Relaxed surfaces of YTa3N6 (Ia-3)

Miller indices refer to the conventional cell with roughly a = 10.1 Å. A slab's termination, or an adsorbate's site, needn't be the most stable one. Unless it was free, the lattice is the bulk crystal's, which may come from another functional.

A (111) slab (96 N, 48 Ta and 16 Y atoms), relaxed in r2SCAN:
160
Lattice="14.1204 0 0 7.0602 12.2286 0 0 0 25.9953" pbc="T T F"
N 14.383 2.232 7.575
N 8.862 10.886 7.575
N 19.117 11.34 7.575
N 10.392 2.079 7.728
N 3.665 2.19 7.728
N 7.124 7.96 7.728
N 12.484 4.85 8.04
N 17.799 8.386 8.04
N 12.079 11.221 8.04
Y 0 0 8.061
N 6.923 2.31 8.131
N 8.659 4.84 8.131
N 5.599 5.079 8.131
Y 6.955 0.008 8.549
Ta 8.79 2.882 8.536
Ta 5.161 3.175 8.536
Y 10.635 6.019 8.549
Y 3.59 6.201 8.549
Ta 7.229 6.172 8.536
Ta 10.877 0.374 8.559
Ta 1.946 2.622 8.559
Ta 8.358 9.232 8.559
Ta 13.024 3.17 8.712
N 15.522 6.998 8.706
N 12.42 7.516 8.706
Ta 18.983 9.694 8.712
N 14.419 9.943 8.706
Ta 10.354 11.593 8.712
Ta 13.891 6.078 9.055
Ta 16.032 8.992 9.055
Ta 12.438 9.388 9.055
N 14.6 4.084 9.428
N 10.357 9.771 9.428
N 17.404 10.602 9.428
N 8.995 0.695 9.485
N 3.165 4.091 9.485
N 9.021 7.442 9.485
N 1.746 0.953 9.557
N 12.422 1.036 9.557
N 7.012 10.24 9.557
N 5.34 2.836 10.517
N 8.995 3.207 10.517
N 6.846 6.186 10.517
N 3.905 0.013 10.729
N 12.157 3.375 10.729
N 5.119 8.841 10.729
N 10.863 5.839 10.879
N 17.753 6.488 10.879
N 13.745 12.13 10.879
N 13.95 6.38 11.031
N 15.741 8.891 11.031
N 12.67 9.186 11.031
Ta 8.745 1.101 11.339
Ta 3.641 4.105 11.339
Ta 8.795 7.023 11.339
Y 7.06 4.076 11.444
Ta 1.868 0.883 11.53
Ta 12.422 1.177 11.53
Ta 6.891 10.169 11.53
Ta 5.197 1.128 11.579
Ta 10.545 3.937 11.579
Ta 15.949 6.841 11.625
Ta 5.439 7.164 11.579
Ta 12.071 7.225 11.625
Ta 14.342 10.391 11.625
Y 14.104 4.055 11.659
Y 10.58 10.215 11.659
Y 17.677 10.187 11.659
N 14.295 1.796 11.918
N 8.528 11.18 11.918
N 19.538 11.482 11.918
N 10.524 1.636 12.073
N 3.215 2.296 12.073
N 7.441 8.296 12.073
N 16.116 4.857 12.394
N 10.269 8.072 12.394
N 15.976 11.529 12.394
N 7.315 2.039 12.536
N 5.168 4.874 12.536
N 8.697 5.316 12.536
N 12.483 6.913 13.46
N 16.013 7.355 13.46
N 13.865 10.19 13.46
N 5.204 0.7 13.601
N 10.912 4.157 13.601
N 5.064 7.371 13.601
N 13.74 3.932 13.922
N 17.965 9.933 13.922
N 10.656 10.592 13.922
N 1.642 0.747 14.077
N 12.652 1.049 14.077
N 6.886 10.433 14.077
Y 3.504 2.041 14.337
Y 10.601 2.014 14.337
Y 7.076 8.174 14.337
Ta 6.839 1.837 14.37
Ta 9.11 5.004 14.37
Ta 15.742 5.065 14.416
Ta 5.232 5.387 14.37
Ta 10.636 8.292 14.416
Ta 15.983 11.1 14.416
Ta 14.29 2.059 14.465
Ta 8.759 11.052 14.465
Ta 19.312 11.346 14.465
Y 14.12 8.152 14.551
Ta 12.386 5.206 14.657
Ta 17.539 8.124 14.657
Ta 12.436 11.128 14.657
N 8.51 3.042 14.965
N 5.44 3.338 14.965
N 7.231 5.849 14.965
N 7.435 0.099 15.116
N 3.428 5.74 15.116
N 10.317 6.39 15.116
N 16.062 3.388 15.267
N 9.024 8.853 15.267
N 17.276 12.216 15.267
N 14.335 6.043 15.478
N 12.186 9.022 15.478
N 15.84 9.393 15.478
N 14.168 1.989 16.439
N 8.759 11.193 16.439
N 19.434 11.276 16.439
N 12.16 4.786 16.511
N 18.016 8.137 16.511
N 12.186 11.533 16.511
N 3.777 1.626 16.567
N 10.824 2.458 16.567
N 6.58 8.145 16.567
Ta 8.743 2.84 16.94
Ta 5.149 3.237 16.94
Ta 7.289 6.151 16.94
Ta 10.827 0.636 17.283
N 6.761 2.285 17.29
Ta 2.197 2.534 17.283
N 8.761 4.713 17.29
N 5.659 5.231 17.29
Ta 8.156 9.058 17.283
Ta 12.823 2.996 17.436
Y 17.591 6.028 17.446
Y 10.545 6.209 17.446
Ta 19.235 9.607 17.436
Ta 10.304 11.854 17.436
Y 14.225 12.22 17.446
Ta 13.951 6.057 17.459
Ta 16.02 9.054 17.459
Ta 12.39 9.347 17.459
Y 0 0 17.934
N 15.582 7.15 17.864
N 12.522 7.388 17.864
N 14.258 9.919 17.864
N 9.102 1.008 17.956
N 3.382 3.842 17.956
N 8.697 7.378 17.956
N 14.056 4.269 18.267
N 17.516 10.039 18.267
N 10.789 10.15 18.267
N 2.064 0.889 18.42
N 12.319 1.343 18.42
N 6.798 9.997 18.42

A (211) slab (72 N, 36 Ta and 12 Y atoms), relaxed in r2SCAN with the first 46 atoms held:
120
Lattice="8.647 0 0 0 14.1204 0 0 0 28.3254" pbc="T T F"
Ta 1.331 5.161 11.8
Ta 1.551 1.765 11.877
Ta 1.551 8.825 11.877
N 8.23 12.251 11.926
N 2.05 6.93 12.403
N 6.597 0.228 12.459
N 1.88 10.721 12.523
Y 4.323 0 12.741
Ta 4.433 3.396 12.664
N 2.465 3.758 12.73
Y 4.323 7.06 12.741
N 6.182 10.362 12.753
Ta 4.214 10.725 12.819
N 6.767 3.4 12.96
N 2.05 13.892 13.024
N 6.597 7.191 13.08
N 0.417 1.869 13.557
Ta 7.096 5.295 13.605
Ta 7.096 12.355 13.605
Ta 7.315 8.96 13.683
Ta 7.096 1.631 13.838
N 4.762 5.041 13.757
N 4.762 1.889 13.983
N 0.417 5.419 13.952
N 0.63 8.571 14.028
N 5.134 12.46 14.114
Ta 1.551 6.926 14.702
N 3.715 10.232 14.723
N 8.017 13.762 14.693
Y 1.441 3.53 14.78
Y 1.441 10.59 14.78
N 7.814 10.949 14.836
Ta 1.331 0.134 14.857
N 3.513 7.419 14.866
N 6.395 8.721 15.445
N 2.252 12.61 15.531
N 2.465 1.641 15.607
N 6.767 5.171 15.576
Ta 4.433 5.429 15.721
N 6.767 2.02 15.802
Ta 4.214 12.221 15.876
Ta 4.433 1.765 15.954
N 2.465 5.191 16.002
Ta 4.433 8.825 15.954
N 0.833 7.288 16.535
N 4.932 13.99 16.479
N 1.296 9.488 7.486
N 0.932 2.081 7.968
Y 1.408 7.461 8.335
N 3.791 6.989 8.377
Y 1.526 0.064 8.582
N 3.502 3.414 8.644
N 4.016 10.951 8.631
Ta 2.129 10.423 8.815
Ta 1.539 3.537 8.863
N 3.731 0.192 9.006
N 8.072 6.521 9.072
Ta 3.964 5.387 9.439
N 1.252 12.025 9.637
Ta 4.468 12.535 9.579
Ta 4.417 1.959 9.716
N 6.213 8.86 9.651
Ta 4.425 8.33 9.799
N 6.407 12.663 9.754
N 6.351 1.536 9.901
N 2.164 5.482 9.992
N 2.201 8.832 9.973
Ta 7.212 7.219 10.533
Y 7.297 10.613 10.491
N 5.097 6.629 10.619
Ta 7.306 0.009 10.679
N 0.656 0.436 10.656
N 0.834 3.215 10.658
Y 7.164 3.635 10.685
N 4.935 3.87 10.806
N 3.507 1.675 11.428
N 8.331 8.75 11.415
N 3.863 12.25 11.429
N 8.014 5.489 11.619
Ta 1.482 12.442 11.582
N 3.995 9.095 11.797
N 4.701 3.653 16.692
Ta 7.396 10.398 16.667
N 0.376 3.343 16.855
Ta 7.043 3.642 16.862
Y 7.16 6.989 16.865
N 5.304 10.8 16.903
Y 7.32 0.218 16.95
N 4.909 6.891 17.01
N 0.847 10.448 17.107
N 0.882 0.143 17.187
N 3.229 8.965 17.628
N 7.544 12.158 17.646
Ta 1.293 5.129 17.732
Ta 1.211 12.388 17.834
Ta 1.265 8.468 17.881
Ta 1.441 1.992 18.018
N 7.786 8.771 18.232
N 6.32 2.27 18.279
N 7.829 5.21 18.327
N 3.293 12.479 18.302
N 3.391 1.399 18.487
Ta 4.453 13.994 18.466
N 2.192 3.865 18.732
Ta 3.997 7.13 18.736
N 2.025 6.855 18.885
Y 4.383 10.519 18.907
Y 4.379 3.465 19.029
N 0.29 1.725 19.487
N 5.023 5.601 19.476
Ta 7.405 12.294 19.573
N 6.188 13.962 19.635
N 4.983 8.479 19.709
N 0.662 12.36 19.666
Ta 7.102 1.835 19.92
Ta 6.848 5.355 20.044
Ta 6.852 8.717 19.967
N 6.576 10.71 20.237
N 6.611 3.497 20.76
N 7.331 7.067 20.821
